Relaxed crystal structures

Mg2HgF6 (P42/mnm), relaxed in r2SCAN:
{"group": "P4_2/mnm", "cell": {"a": 4.851, "c": 9.677}, "sites": [["Hg", "2a", 0, 0, 0], ["Mg", "4e", 0, 0, 0.3315], ["F", "4f", 0.3259, 0.3259, 0], ["F", "8j", 0.2897, 0.2897, 0.3122]]}

MgGaF5 (P-1), relaxed in r2SCAN:
{"group": "P-1", "cell": {"a": 5.239, "b": 5.083, "c": 7.322, "alpha": 109.58, "beta": 113.01, "gamma": 71.79}, "sites": [["Mg", "2i", 0.5249, 0.4684, 0.2677], ["Ga", "1a", 0, 0, 0], ["Ga", "1b", 0, 0, 0.5], ["F", "2i", 0.8796, 0.1069, 0.243], ["F", "2i", 0.7386, 0.3341, 0.9455], ["F", "2i", 0.6887, 0.2923, 0.5364], ["F", "2i", 0.2215, 0.2725, 0.6222], ["F", "2i", 0.7078, 0.8093, 0.8515]]}

MgBeF4 (Cmcm), relaxed in PBEsol:
{"group": "Cmcm", "cell": {"a": 5.258, "b": 7.762, "c": 6.318}, "sites": [["Mg", "4a", 0, 0, 0], ["Be", "4c", 0, 0.3537, 0.25], ["F", "8f", 0, 0.2452, 0.0497], ["F", "8g", 0.2504, 0.4707, 0.25]]}

MgZn2F6 (P42/mnm), relaxed in PBEsol:
{"group": "P4_2/mnm", "cell": {"a": 4.693, "c": 9.318}, "sites": [["Mg", "2a", 0, 0, 0], ["Zn", "4e", 0, 0, 0.3335], ["F", "4f", 0.3006, 0.3006, 0], ["F", "8j", 0.3049, 0.3049, 0.3362]]}

Mg2CdF6 (P42/mnm), relaxed in PBEsol:
{"group": "P4_2/mnm", "cell": {"a": 4.813, "c": 9.578}, "sites": [["Cd", "2a", 0, 0, 0], ["Mg", "4e", 0, 0, 0.3323], ["F", "4f", 0.3211, 0.3211, 0], ["F", "8j", 0.2942, 0.2942, 0.3182]]}

Mg2CdF6 (P-31m), relaxed in PBEsol:
{"group": "P-31m", "cell": {"a": 5.207, "c": 4.701}, "sites": [["Mg", "2c", "1/3", "2/3", 0], ["Cd", "1b", 0, 0, 0.5], ["F", "6k", 0.3536, 0, 0.2248]]}

MgInF5 (P-1), relaxed in r2SCAN:
{"group": "P-1", "cell": {"a": 5.563, "b": 5.288, "c": 7.783, "alpha": 108.8, "beta": 114.24, "gamma": 72.49}, "sites": [["Mg", "2i", 0.5154, 0.4715, 0.2839], ["In", "1a", 0, 0, 0], ["In", "1b", 0, 0, 0.5], ["F", "2i", 0.8489, 0.1353, 0.2374], ["F", "2i", 0.7459, 0.348, 0.9195], ["F", "2i", 0.6892, 0.3148, 0.5376], ["F", "2i", 0.2409, 0.2825, 0.6216], ["F", "2i", 0.6832, 0.8158, 0.826]]}

YMgF5 (C2/c), relaxed in PBEsol:
{"group": "C2/c", "cell": {"a": 8.901, "b": 6.518, "c": 7.453, "beta": 114.56}, "sites": [["Y", "4e", 0, 0.4436, 0.25], ["Mg", "4a", 0, 0, 0], ["F", "4e", 0, 0.0999, 0.25], ["F", "8f", 0.0097, 0.309, 0.9644], ["F", "8f", 0.2397, 0.0242, 0.624]]}
